Relaxed structures from a DFT study of one Ne atom in organosilicate glass (SiCOH) with CH2 as a quarter of its bridges (modelled as Si32C16O48H32)

They can include metastable forms, forms that only their symmetry keeps from distorting, and reference structures, such as a clean host or a free molecule. Many lattices were held, and may come from another functional. Learned potentials proposed many of the starting structures, and made any amorphous part.

A cell of the film with one added Ne (16 C, 32 H, 1 Ne, 48 O and 32 Si atoms), relaxed in r2SCAN+rVV10:
129
Lattice="11.8382 0.1619 0.2626 0.1612 11.999 0.07 0.2624 0.0721 12.0268" pbc="T T T"
C 9.445 9.13 0.26
O 8.105 4.064 0.47
H 9.87 10.022 0.743
O 4.816 1.426 0.816
H 1.399 0.941 0.879
O 8.37 6.608 0.936
O 2.397 9.82 0.979
H 7.456 11.522 1.054
H 4.133 3.857 1.382
Si 5.919 9.691 1.548
Si 8.551 8.108 1.565
H 7.305 2.48 1.731
Si 8.077 5.177 1.656
C 6.714 11.336 1.839
O 7.059 8.616 1.968
Si 5.625 0.888 2.139
H 1.117 4.861 2.139
O 6.627 5.119 2.373
C 4.098 4.06 2.46
H 10.327 4.818 2.465
H 2.511 7.362 2.481
O 4.606 9.503 2.479
Si 2.989 9.668 2.475
C 6.708 2.283 2.628
H 3.931 5.147 2.558
H 0.265 3.461 2.808
H 7.301 11.152 2.756
O 2.346 1.703 2.89
H 10.579 8.297 2.923
C 1.047 4.201 3.013
C 9.361 4.961 2.972
H 1.118 8.278 3.038
Si 5.837 3.864 3.128
C 9.535 8.038 3.153
C 2.205 8.172 3.16
O 2.584 11.036 3.246
Si 2.642 3.281 3.277
O 4.616 0.544 3.391
H 7.405 1.985 3.416
H 9.186 4.052 3.563
Si 3.019 0.443 3.7
H 9.17 8.834 3.815
Si 9.65 6.43 4.1
Si 0.632 5.17 4.521
O 11.2 6.326 4.616
Ne 11.571 10.6 4.577
O 3.016 3.295 4.875
O 1.914 6.071 4.931
Si 2.475 7.586 4.869
C 6.038 4.103 4.98
H 6.907 0.765 5.102
H 7.009 4.621 5.052
H 5.288 4.836 5.319
O 4.05 7.539 5.274
O 8.686 6.402 5.429
C 2.634 0.589 5.482
H 1.551 0.437 5.585
H 8.252 1.792 5.621
O 0.327 4.138 5.745
H 8.922 10.644 5.848
C 7.29 1.363 5.941
O 1.701 8.548 5.912
Si 3.113 2.24 6.114
O 6.512 7.651 6.143
H 3.278 11.776 6.098
Si 6.129 2.773 6.288
Si 4.977 7.968 6.517
O 4.636 2.219 6.66
Si 7.897 7.022 6.702
O 4.76 9.538 6.838
H 10.006 11.617 6.816
C 9.119 10.964 6.883
Si 0.978 3.983 7.215
O 11.179 9.036 7.243
Si 7.593 0.144 7.304
O 2.105 2.823 7.254
Si 0.925 8.921 7.268
O 8.734 8.192 7.421
O 6.732 3.425 7.659
O 1.665 5.377 7.685
O 1.325 10.446 7.67
O 6.325 11.423 7.65
O 7.571 5.902 7.824
O 4.554 7.162 7.847
Si 9.698 9.444 7.772
Si 5.061 10.547 8.074
O 3.729 11.423 8.336
O 1.318 7.864 8.442
O 11.619 3.804 8.513
Si 6.881 4.679 8.638
O 8.049 0.856 8.706
Si 2.193 11.166 8.849
Si 1.593 6.35 8.985
O 1.458 0.641 9.179
O 5.403 5.091 9.184
Si 4.583 6.476 9.306
H 3.898 2.25 9.421
O 9.829 9.642 9.391
O 5.378 9.751 9.433
O 3.038 6.273 9.751
O 7.78 4.275 9.909
Si 11.656 4.1 10.117
H 11.184 6.466 10.192
H 2.756 9.186 10.19
Si 7.68 0.711 10.27
C 2.122 10.071 10.313
C 12.102 5.89 10.384
O 5.339 7.377 10.419
O 7.614 8.771 10.386
H 1.09 9.715 10.426
O 6.085 0.731 10.494
Si 1.804 1.589 10.497
C 3.585 2.147 10.469
O 0.899 2.941 10.52
Si 6.011 8.835 10.59
O 10.216 3.756 10.729
Si 8.882 9.74 10.714
H 3.643 3.152 10.909
O 8.415 11.295 10.902
Si 8.662 3.535 11.035
O 8.344 1.942 11.086
H 0.538 5.908 11.169
Si 4.718 0.989 11.336
O 4.145 11.552 11.584
Si 2.627 10.986 11.81
H 0.347 0.272 11.965
C 1.42 0.503 11.964
H 10.572 8.573 12.018
O 5.728 9.422 12.053

A cell of the film with one added Ne (16 C, 32 H, 1 Ne, 48 O and 32 Si atoms), relaxed in r2SCAN+rVV10:
129
Lattice="11.8382 0.1619 0.2626 0.1612 11.999 0.07 0.2624 0.0721 12.0268" pbc="T T T"
C 9.444 9.132 0.259
O 8.102 4.066 0.467
H 9.868 10.025 0.742
O 4.816 1.425 0.816
H 1.406 0.939 0.886
O 8.37 6.608 0.936
O 2.409 9.816 0.977
H 7.457 11.524 1.055
H 4.135 3.86 1.385
Si 8.554 8.108 1.565
Si 5.923 9.691 1.555
H 7.307 2.479 1.734
Si 8.077 5.177 1.655
C 6.716 11.337 1.842
O 7.064 8.617 1.976
Si 5.624 0.889 2.14
H 1.119 4.864 2.142
O 6.628 5.119 2.373
C 4.1 4.062 2.463
H 10.326 4.809 2.469
H 2.504 7.364 2.483
O 4.61 9.505 2.487
Si 2.993 9.669 2.476
C 6.707 2.282 2.63
H 3.933 5.149 2.562
H 0.268 3.464 2.812
H 7.305 11.158 2.758
O 2.346 1.706 2.89
H 10.59 8.289 2.913
C 1.05 4.204 3.016
C 9.36 4.958 2.971
H 1.118 8.29 3.045
Si 5.839 3.864 3.13
C 9.547 8.034 3.147
C 2.205 8.177 3.162
O 2.58 11.038 3.242
Si 2.645 3.283 3.279
O 4.614 0.543 3.39
H 7.402 1.981 3.419
H 9.178 4.05 3.564
Si 3.017 0.444 3.699
H 9.186 8.833 3.811
Si 9.65 6.428 4.099
Si 0.636 5.17 4.527
O 11.193 6.313 4.63
O 3.019 3.293 4.877
O 1.913 6.079 4.934
Si 2.476 7.592 4.871
C 6.042 4.101 4.983
H 6.858 0.743 5.116
H 7.015 4.616 5.057
H 5.295 4.835 5.324
O 4.049 7.544 5.279
O 8.673 6.418 5.418
C 2.63 0.589 5.481
H 1.546 0.44 5.582
H 8.233 1.752 5.581
O 0.35 4.134 5.75
H 8.911 10.635 5.85
C 7.275 1.347 5.934
O 1.701 8.556 5.913
Si 3.115 2.236 6.115
O 6.509 7.665 6.149
H 3.269 11.773 6.097
Si 6.128 2.767 6.288
Ne 9.426 3.778 6.529
Si 4.973 7.974 6.524
O 4.638 2.207 6.656
Si 7.892 7.024 6.7
O 4.751 9.542 6.847
H 9.999 11.611 6.811
C 9.112 10.958 6.883
Si 0.993 3.983 7.221
O 11.178 9.04 7.24
O 2.117 2.821 7.262
Si 0.923 8.926 7.269
O 8.737 8.184 7.428
Si 7.75 12.139 7.376
O 6.719 3.417 7.665
O 1.677 5.379 7.691
O 1.321 10.45 7.674
O 6.323 11.421 7.665
O 7.562 5.897 7.813
Si 9.697 9.441 7.773
O 4.555 7.164 7.853
Si 5.054 10.55 8.084
O 3.724 11.429 8.342
O 1.316 7.866 8.441
O 11.631 3.805 8.517
Si 6.874 4.677 8.635
O 8.051 0.858 8.702
Si 2.188 11.171 8.854
Si 1.596 6.354 8.988
O 1.452 0.644 9.186
O 5.4 5.092 9.188
Si 4.584 6.479 9.312
H 3.893 2.251 9.421
O 9.831 9.642 9.391
O 5.365 9.751 9.442
O 3.038 6.283 9.759
O 7.781 4.276 9.903
Si 11.66 4.103 10.122
H 11.186 6.468 10.194
H 2.752 9.188 10.189
Si 7.682 0.714 10.267
C 2.12 10.073 10.316
C 12.105 5.894 10.387
O 5.342 7.376 10.425
O 7.611 8.778 10.383
H 1.087 9.718 10.432
O 6.087 0.737 10.493
Si 1.803 1.591 10.505
C 3.584 2.15 10.471
O 0.895 2.941 10.533
Si 6.01 8.837 10.595
O 10.216 3.766 10.727
Si 8.882 9.743 10.713
H 3.644 3.154 10.909
O 8.417 11.299 10.9
Si 8.662 3.539 11.032
O 8.349 1.945 11.081
H 0.54 5.914 11.171
Si 4.719 0.991 11.335
O 4.148 11.553 11.579
Si 2.631 10.985 11.81
H 0.352 0.27 11.975
C 1.425 0.502 11.971
H 10.571 8.577 12.015
O 5.732 9.421 12.061

A cell of the film with one added Ne (16 C, 32 H, 1 Ne, 48 O and 32 Si atoms), relaxed in r2SCAN+rVV10:
129
Lattice="11.8382 0.1619 0.2626 0.1612 11.999 0.07 0.2624 0.0721 12.0268" pbc="T T T"
O 8.093 4.057 0.455
H 9.861 10.02 0.735
O 4.816 1.421 0.8
H 1.382 0.918 0.871
O 8.368 6.6 0.923
O 2.408 9.806 0.964
H 7.453 11.513 1.037
H 4.132 3.849 1.37
Si 5.917 9.68 1.535
Ne 10.14 1.993 1.582
Si 8.074 5.168 1.642
Si 8.551 8.1 1.552
H 7.299 2.472 1.714
C 6.711 11.326 1.822
O 7.06 8.608 1.956
Si 5.623 0.879 2.123
H 1.115 4.85 2.129
C 4.096 4.049 2.448
H 10.325 4.802 2.448
O 6.626 5.111 2.364
H 3.929 5.136 2.55
H 2.496 7.352 2.467
O 4.608 9.493 2.471
Si 2.99 9.656 2.464
C 6.707 2.273 2.614
H 7.298 11.143 2.739
H 0.263 3.45 2.798
O 2.341 1.691 2.877
H 10.577 8.294 2.915
C 1.046 4.189 3.003
C 9.361 4.949 2.955
H 1.114 8.279 3.036
Si 5.836 3.853 3.116
C 9.534 8.027 3.14
C 2.202 8.164 3.149
O 2.579 11.024 3.233
Si 2.641 3.269 3.265
O 4.612 0.534 3.374
H 7.409 1.975 3.398
H 9.182 4.041 3.547
Si 3.015 0.432 3.686
H 9.161 8.819 3.805
Si 9.651 6.417 4.084
Si 0.633 5.159 4.512
O 11.2 6.313 4.603
O 3.015 3.282 4.862
O 1.914 6.062 4.92
Si 2.477 7.576 4.856
C 6.038 4.089 4.969
H 7.009 4.607 5.041
H 6.899 0.746 5.089
H 5.289 4.822 5.31
O 4.052 7.53 5.26
O 8.685 6.39 5.412
C 2.635 0.577 5.47
H 1.552 0.423 5.576
H 8.249 1.77 5.597
O 0.328 4.13 5.739
H 8.883 10.601 5.837
C 7.288 1.345 5.924
O 1.703 8.539 5.9
Si 3.112 2.227 6.102
O 6.515 7.643 6.13
H 3.28 11.763 6.083
Si 6.129 2.757 6.275
Si 4.98 7.96 6.502
O 4.636 2.205 6.647
Si 7.898 7.006 6.687
O 4.765 9.53 6.823
H 9.993 11.583 6.764
C 9.104 10.938 6.863
O 2.106 2.811 7.242
Si 0.981 3.973 7.207
O 11.178 9.03 7.226
Si 0.924 8.912 7.255
O 8.739 8.168 7.415
Si 7.753 12.129 7.361
O 6.735 3.403 7.647
O 6.323 11.416 7.647
O 1.671 5.367 7.676
O 1.324 10.436 7.659
O 7.567 5.883 7.803
O 4.555 7.155 7.833
Si 9.697 9.427 7.759
Si 5.06 10.536 8.063
O 3.729 11.412 8.322
O 1.313 7.853 8.428
O 11.624 3.798 8.508
Si 6.877 4.662 8.62
O 8.056 0.843 8.688
Si 2.194 11.155 8.837
Si 1.596 6.342 8.975
O 1.461 0.63 9.169
O 5.398 5.075 9.161
Si 4.586 6.465 9.29
H 3.892 2.248 9.409
O 9.83 9.631 9.377
O 5.373 9.735 9.421
O 3.042 6.271 9.74
O 7.776 4.265 9.894
Si 11.659 4.093 10.113
H 11.193 6.459 10.196
H 2.768 9.175 10.171
Si 7.686 0.705 10.253
C 2.131 10.057 10.299
C 12.112 5.881 10.38
O 5.352 7.359 10.402
O 7.614 8.768 10.374
H 1.1 9.697 10.416
O 6.09 0.73 10.479
Si 1.803 1.577 10.488
C 3.583 2.141 10.458
O 0.89 2.924 10.519
Si 6.012 8.822 10.578
O 10.214 3.764 10.723
Si 8.885 9.734 10.701
H 3.64 3.143 10.901
O 8.421 11.29 10.887
Si 8.66 3.531 11.021
O 8.354 1.936 11.067
H 0.555 5.896 11.163
Si 4.721 0.983 11.32
O 4.152 11.544 11.567
Si 2.636 10.972 11.795
H 0.35 0.24 11.936
C 1.421 0.483 11.95
H 10.578 8.575 12.011
O 5.723 9.403 12.042
C 9.708 9.197 12.276

A cell of the film with one added Ne (16 C, 32 H, 1 Ne, 48 O and 32 Si atoms), relaxed in r2SCAN+rVV10:
129
Lattice="11.8382 0.1619 0.2626 0.1612 11.999 0.07 0.2624 0.0721 12.0268" pbc="T T T"
C 9.438 9.134 0.296
O 8.14 4.053 0.497
O 4.82 1.423 0.849
H 9.847 10.032 0.78
H 1.353 0.946 0.882
O 8.386 6.6 0.96
O 2.361 9.833 1.008
H 7.453 11.508 1.078
H 4.143 3.853 1.389
Si 8.538 8.102 1.591
Si 5.899 9.683 1.555
H 7.307 2.466 1.748
Si 8.092 5.168 1.678
C 6.707 11.32 1.86
O 7.033 8.596 1.962
H 1.133 4.858 2.138
Si 5.629 0.878 2.168
O 6.634 5.11 2.378
C 4.106 4.056 2.467
H 10.332 4.806 2.504
H 2.467 7.37 2.496
O 4.585 9.498 2.484
Si 2.969 9.672 2.497
C 6.714 2.274 2.649
H 3.94 5.143 2.566
H 0.275 3.458 2.802
H 7.29 11.124 2.777
O 2.353 1.699 2.906
C 1.056 4.198 3.011
C 9.364 4.955 3.004
H 10.532 8.346 2.993
Si 5.843 3.859 3.139
H 1.093 8.297 3.082
C 9.495 8.042 3.197
C 2.182 8.18 3.184
Si 2.65 3.279 3.285
O 2.578 11.036 3.282
O 4.62 0.536 3.42
H 7.416 1.984 3.436
H 9.182 4.049 3.598
Si 3.021 0.443 3.727
H 9.082 8.814 3.863
Si 9.652 6.427 4.128
Si 0.637 5.169 4.519
O 11.214 6.336 4.612
O 3.025 3.3 4.882
O 1.923 6.06 4.935
Si 2.473 7.579 4.885
C 6.042 4.111 4.988
H 6.92 0.779 5.12
H 7.013 4.631 5.058
H 5.292 4.845 5.323
O 4.051 7.531 5.276
C 2.641 0.601 5.509
O 8.715 6.381 5.478
H 1.558 0.449 5.619
H 8.261 1.811 5.636
O 0.324 4.133 5.738
O 1.703 8.527 5.946
H 8.999 10.705 5.883
C 7.301 1.379 5.957
Si 3.122 2.255 6.13
H 3.288 11.792 6.127
O 6.507 7.589 6.154
Si 6.137 2.788 6.302
Si 4.98 7.946 6.521
O 4.644 2.237 6.68
Si 7.907 7.014 6.732
O 4.8 9.521 6.829
C 9.152 11.002 6.933
H 10.042 11.655 6.916
Si 0.968 3.989 7.212
Si 7.601 0.163 7.323
O 2.113 2.848 7.264
Si 0.923 8.918 7.294
O 11.177 9.042 7.266
O 8.713 8.227 7.417
O 6.34 11.42 7.638
O 6.748 3.448 7.665
O 1.631 5.395 7.684
O 1.334 10.443 7.689
Si 9.698 9.455 7.797
O 7.603 5.917 7.884
O 4.527 7.163 7.857
Si 5.09 10.529 8.068
O 3.754 11.391 8.334
O 11.606 3.795 8.501
O 1.302 7.868 8.479
O 8.01 0.882 8.733
Si 6.885 4.686 8.665
Si 2.222 11.157 8.859
Si 1.572 6.345 9
O 1.526 0.647 9.176
O 5.399 5.096 9.189
Si 4.564 6.472 9.315
O 9.822 9.619 9.42
O 5.419 9.741 9.427
H 3.911 2.303 9.477
Ne 10.658 0.683 9.577
O 3.02 6.252 9.759
O 7.754 4.258 9.95
Si 11.639 4.084 10.108
H 11.159 6.453 10.193
H 2.757 9.182 10.222
Si 7.656 0.701 10.296
C 2.127 10.071 10.329
C 12.076 5.875 10.388
O 5.312 7.376 10.432
O 7.615 8.736 10.435
H 1.09 9.72 10.425
O 6.063 0.713 10.521
Si 1.814 1.595 10.504
C 3.587 2.169 10.519
O 0.895 2.936 10.503
Si 6.009 8.823 10.605
O 10.204 3.713 10.713
Si 8.875 9.723 10.743
O 8.397 11.278 10.904
H 3.633 3.159 10.989
O 8.318 1.925 11.127
Si 8.654 3.514 11.059
H 0.502 5.884 11.177
Si 4.708 0.991 11.372
O 4.122 11.561 11.621
Si 2.604 10.991 11.831
H 0.318 0.279 11.94
C 1.393 0.508 11.962
H 10.575 8.587 12.062
O 5.705 9.427 12.057

A cell of the film with one added Ne (16 C, 32 H, 1 Ne, 48 O and 32 Si atoms), relaxed in r2SCAN+rVV10:
129
Lattice="12.4767 0.0585 -0.1955 0.0595 11.8126 0.023 -0.1961 0.0232 11.8297" pbc="T T T"
Si 1.949 10.903 0.05
H 2.291 3.837 0.157
C 2.334 2.774 0.422
C 10.293 0.239 0.507
H 7.682 8.531 0.489
H 1.291 2.467 0.594
O 0.489 11.225 0.614
Si 6.726 6.271 0.676
H 9.405 11.537 0.74
H 10.14 1.29 0.785
H 7.449 3.922 0.949
H 8.911 7.344 0.912
H 2.476 5.875 1.01
O 5.192 6.746 1.095
C 7.882 7.665 1.137
O 2.953 10.724 1.304
O 5.351 11.778 1.254
Si 11.75 11.304 1.487
C 7.177 4.731 1.637
O 4.745 3.258 1.904
O 11.415 9.75 1.911
Si 3.23 2.682 2.042
H 11.958 5.076 2.005
C 2.527 6.245 2.041
H 1.962 7.188 2.058
Si 4.036 11.54 2.181
H 8.054 4.928 2.268
Si 4.294 6.631 2.461
O 3.328 1.148 2.598
Si 5.827 4.155 2.738
Si 7.863 8.264 2.89
C 12.228 0.463 2.956
H 0.823 0.615 3.033
H 11.725 1.438 2.954
C 12.35 4.976 3.026
O 2.379 3.561 3.111
O 9.262 9.005 3.236
O 6.64 9.303 3.156
H 12.13 3.944 3.345
Si 1.747 5.073 3.253
O 4.995 5.434 3.341
O 4.342 8.006 3.329
Si 10.872 9.085 3.292
Ne 7.557 0.217 3.502
O 11.534 7.626 3.502
O 4.418 10.666 3.468
O 6.463 3.284 3.943
Si 5.174 9.285 3.85
O 7.656 7.06 3.977
H 9.132 2.069 4.068
Si 11.464 6.135 4.181
O 9.871 5.745 4.342
O 11.295 10.049 4.511
H 9.81 3.535 4.749
O 2.169 5.651 4.716
Si 12.033 11.502 4.651
C 9.15 2.692 4.976
Si 8.55 6.318 5.117
Si 7.423 3.337 5.258
O 10.991 0.653 5.485
O 5.259 9.246 5.47
H 1.564 10.209 5.506
H 1.787 0.14 5.62
C 1.108 11.159 5.813
C 7.51 5.043 5.937
C 12.203 6.064 5.889
H 6.495 5.458 5.996
Si 9.877 1.538 6.231
Si 1.526 5.547 6.21
O 6.668 2.358 6.334
H 12.069 7.063 6.327
O 9.07 7.348 6.274
O 6.233 11.566 6.295
H 1.372 3.066 6.397
H 11.585 5.384 6.494
H 2.99 3.705 6.645
O 8.63 0.612 6.739
Si 6.042 10.001 6.662
O 7.505 9.342 6.844
C 1.931 3.861 6.909
Si 7.05 0.929 6.956
H 7.877 4.953 6.97
O 2.284 6.657 7.131
H 5.014 6.934 7.267
O 10.61 2.214 7.536
Si 8.46 8.219 7.504
O 11.65 10.493 7.588
Si 0.643 11.143 7.583
O 0.458 0.883 8.038
H 5.069 5.325 7.967
O 5.211 9.872 8.057
C 4.885 6.382 8.213
O 9.687 8.871 8.311
O 6.731 0.989 8.547
Si 11.873 1.953 8.537
O 7.585 7.283 8.501
O 1.681 10.31 8.52
Si 3.074 6.604 8.565
H -0.082 7.483 8.582
Si 1.726 3.704 8.741
Si 11.078 9.543 8.784
O 0.143 3.31 9.019
O 2.83 8.053 9.265
O 2.624 2.498 9.394
Si 6.223 6.953 9.372
C -0.094 8.237 9.38
Si 1.578 9.039 9.536
C 2.24 5.286 9.597
Si 5.737 9.854 9.599
O 7.272 10.437 9.61
O 9.024 0.585 9.732
Si 7.483 0.224 9.758
O 11.436 1.309 9.966
H 1.345 5.771 10.016
H 12.143 7.779 10.123
O 5.763 8.341 10.125
O 10.842 10.486 10.094
H 2.888 5.046 10.45
Si 10.389 0.189 10.518
H 5.935 4.882 10.643
H 7.615 5.354 10.565
O 4.9 10.819 10.604
C 6.602 5.755 10.716
Si 2.802 1.805 10.843
O 2.115 0.337 10.89
O 4.398 1.582 11.059
O 1.742 9.551 11.062
O 6.826 0.659 11.18
Si 5.275 0.304 11.488

A cell of the film with one added Ne (16 C, 32 H, 1 Ne, 48 O and 32 Si atoms), relaxed in r2SCAN+rVV10:
129
Lattice="12.4767 0.0585 -0.1955 0.0595 11.8126 0.023 -0.1961 0.0232 11.8297" pbc="T T T"
Si 1.942 10.908 0.058
H 2.275 3.837 0.179
C 2.324 2.774 0.443
C 10.29 0.248 0.507
H 7.668 8.536 0.505
H 1.284 2.46 0.618
O 0.475 11.224 0.61
Si 6.726 6.272 0.682
H 9.395 11.56 0.74
H 10.15 1.301 0.786
H 8.906 7.354 0.916
H 7.449 3.922 0.959
H 2.469 5.874 1.017
O 5.188 6.744 1.094
C 7.877 7.668 1.148
O 5.338 11.773 1.249
O 2.935 10.732 1.321
Si 11.741 11.302 1.487
C 7.177 4.733 1.646
O 4.742 3.265 1.903
O 11.405 9.748 1.91
H 11.964 5.057 2.016
C 2.524 6.245 2.048
Si 3.23 2.685 2.056
H 1.957 7.187 2.067
Si 4.031 11.542 2.188
H 8.052 4.931 2.278
Si 4.292 6.633 2.461
O 3.334 1.152 2.613
Si 5.822 4.16 2.742
Si 7.864 8.261 2.903
C 12.225 0.455 2.958
H 0.821 0.603 3.032
H 11.726 1.433 2.959
C 12.356 4.966 3.037
O 2.389 3.564 3.132
O 9.265 8.996 3.249
O 6.647 9.308 3.172
Si 1.751 5.074 3.264
O 4.992 5.44 3.345
O 4.345 8.011 3.324
Si 10.875 9.076 3.292
H 12.143 3.935 3.363
O 11.535 7.615 3.495
O 4.42 10.666 3.472
Si 5.176 9.286 3.855
O 6.445 3.285 3.95
O 7.657 7.054 3.987
H 9.045 1.964 4.085
Si 11.465 6.128 4.184
O 9.873 5.732 4.346
O 11.307 10.034 4.513
H 9.786 3.458 4.636
O 2.171 5.66 4.725
Si 12.034 11.493 4.653
C 9.121 2.646 4.949
Si 8.554 6.306 5.122
Si 7.414 3.325 5.258
O 10.986 0.639 5.487
O 5.254 9.241 5.475
H 1.571 10.213 5.514
H 1.782 0.146 5.619
C 1.109 11.161 5.816
C 7.522 5.027 5.944
C 12.203 6.071 5.893
H 6.509 5.444 6.021
Si 9.873 1.531 6.227
Si 1.527 5.556 6.218
O 6.66 2.35 6.338
H 12.07 7.073 6.324
O 9.076 7.334 6.281
O 6.246 11.555 6.288
H 1.384 3.073 6.407
H 11.586 5.395 6.503
H 2.997 3.722 6.667
Si 6.048 9.993 6.661
O 8.631 0.612 6.756
O 7.51 9.33 6.839
C 1.935 3.872 6.922
Si 7.048 0.923 6.96
H 7.903 4.929 6.972
O 2.281 6.668 7.14
H 5.012 6.931 7.274
Ne 3.671 0.674 7.534
O 10.61 2.224 7.52
Si 8.465 8.211 7.505
O 11.651 10.502 7.592
Si 0.644 11.153 7.587
O 0.458 0.895 8.035
H 5.062 5.324 7.982
O 5.22 9.865 8.057
C 4.882 6.383 8.223
O 9.691 8.868 8.309
O 6.718 0.982 8.549
Si 11.867 1.963 8.53
O 7.586 7.281 8.505
O 1.68 10.323 8.528
Si 3.071 6.614 8.574
H -0.081 7.493 8.59
Si 1.714 3.721 8.753
Si 11.076 9.549 8.786
O 0.13 3.323 9.016
O 2.833 8.067 9.268
O 2.605 2.519 9.419
Si 6.224 6.954 9.379
C -0.093 8.248 9.387
Si 1.579 9.05 9.541
C 2.226 5.303 9.607
Si 5.739 9.855 9.601
O 7.274 10.438 9.618
O 9.015 0.6 9.737
Si 7.476 0.228 9.763
O 11.429 1.316 9.956
H 1.333 5.794 10.022
H 12.143 7.791 10.13
O 5.766 8.343 10.132
O 10.828 10.494 10.092
Si 10.382 0.199 10.516
H 2.869 5.062 10.464
H 5.939 4.882 10.65
H 7.619 5.356 10.571
O 4.895 10.823 10.596
C 6.606 5.756 10.723
O 2.11 0.343 10.901
Si 2.792 1.813 10.859
O 4.389 1.588 11.062
O 1.745 9.557 11.069
O 6.815 0.663 11.182
Si 5.264 0.307 11.486

A cell of the film with one added Ne (16 C, 32 H, 1 Ne, 48 O and 32 Si atoms), relaxed in r2SCAN+rVV10:
129
Lattice="12.4767 0.0585 -0.1955 0.0595 11.8126 0.023 -0.1961 0.0232 11.8297" pbc="T T T"
Si 1.949 10.898 0.058
H 2.286 3.845 0.152
C 2.328 2.783 0.419
C 10.299 0.249 0.51
H 7.664 8.535 0.51
H 1.284 2.476 0.589
O 0.489 11.222 0.623
Si 6.72 6.272 0.691
H 9.404 11.563 0.747
H 10.162 1.303 0.786
H 8.901 7.354 0.926
H 7.442 3.922 0.97
H 2.468 5.885 1.015
O 5.184 6.748 1.103
C 7.871 7.669 1.156
O 2.954 10.708 1.31
O 5.346 11.778 1.26
Si 11.749 11.303 1.493
C 7.168 4.733 1.656
O 4.737 3.259 1.912
O 11.406 9.751 1.915
Si 3.22 2.685 2.04
H 11.951 5.065 2.015
C 2.518 6.251 2.048
H 1.949 7.192 2.07
Si 4.029 11.538 2.183
H 8.043 4.931 2.289
Si 4.285 6.638 2.468
O 3.309 1.145 2.58
Si 5.813 4.159 2.752
Si 7.858 8.266 2.908
C 12.227 0.459 2.963
H 0.822 0.612 3.04
H 11.723 1.435 2.962
C 12.346 4.971 3.035
O 2.373 3.56 3.115
O 9.26 9.003 3.249
O 6.641 9.314 3.179
Si 1.742 5.073 3.257
O 4.34 8.015 3.332
Si 10.87 9.082 3.297
H 12.133 3.94 3.359
O 4.981 5.439 3.35
O 11.53 7.62 3.501
O 4.414 10.676 3.478
Si 5.169 9.293 3.861
O 6.437 3.288 3.963
O 7.653 7.061 3.994
H 9.042 1.968 4.09
Si 11.461 6.131 4.187
O 9.869 5.737 4.351
O 11.3 10.041 4.517
H 9.786 3.461 4.639
O 2.166 5.652 4.72
Si 12.033 11.496 4.657
C 9.121 2.651 4.953
Si 8.551 6.313 5.129
Ne 3.965 1.635 5.344
Si 7.414 3.331 5.266
O 10.99 0.646 5.492
O 5.247 9.252 5.481
H 1.564 10.205 5.515
H 1.786 0.136 5.626
C 1.108 11.155 5.819
C 12.203 6.07 5.894
C 7.521 5.033 5.95
H 6.507 5.448 6.027
Si 9.874 1.534 6.231
Si 1.526 5.55 6.215
H 12.076 7.073 6.325
O 9.072 7.342 6.287
O 6.241 11.564 6.3
O 6.669 2.358 6.352
H 1.4 3.064 6.394
H 11.584 5.398 6.505
H 3.003 3.731 6.663
Si 6.04 10.001 6.67
O 8.633 0.613 6.759
O 7.499 9.332 6.85
C 1.939 3.867 6.915
Si 7.051 0.927 6.97
H 7.901 4.936 6.978
O 2.285 6.66 7.135
H 5.018 6.93 7.276
O 10.611 2.226 7.526
Si 8.459 8.215 7.513
O 11.647 10.494 7.592
Si 0.64 11.144 7.589
O 0.453 0.885 8.038
H 5.068 5.322 7.981
O 5.21 9.877 8.066
C 4.885 6.38 8.223
O 9.683 8.874 8.319
Si 11.869 1.958 8.533
O 7.585 7.279 8.512
O 1.677 10.313 8.527
O 6.724 0.985 8.559
Si 3.073 6.605 8.57
H -0.088 7.485 8.586
Si 1.726 3.705 8.745
Si 11.074 9.545 8.789
O 0.142 3.314 9.018
O 2.827 8.054 9.269
O 2.619 2.494 9.396
Si 6.222 6.953 9.384
C -0.098 8.238 9.384
Si 1.574 9.039 9.54
C 2.239 5.286 9.602
Si 5.735 9.856 9.607
O 7.272 10.436 9.622
O 9.02 0.589 9.741
Si 7.48 0.224 9.769
O 11.431 1.315 9.961
H 1.345 5.77 10.023
H 12.14 7.779 10.127
O 5.76 8.343 10.133
O 10.84 10.491 10.098
Si 10.388 0.194 10.52
H 2.889 5.047 10.454
H 7.615 5.358 10.581
O 4.898 10.821 10.611
H 5.937 4.882 10.656
C 6.601 5.757 10.731
Si 2.799 1.806 10.847
O 2.116 0.336 10.904
O 4.395 1.586 11.066
O 1.738 9.549 11.067
O 6.823 0.659 11.19
Si 5.271 0.307 11.495
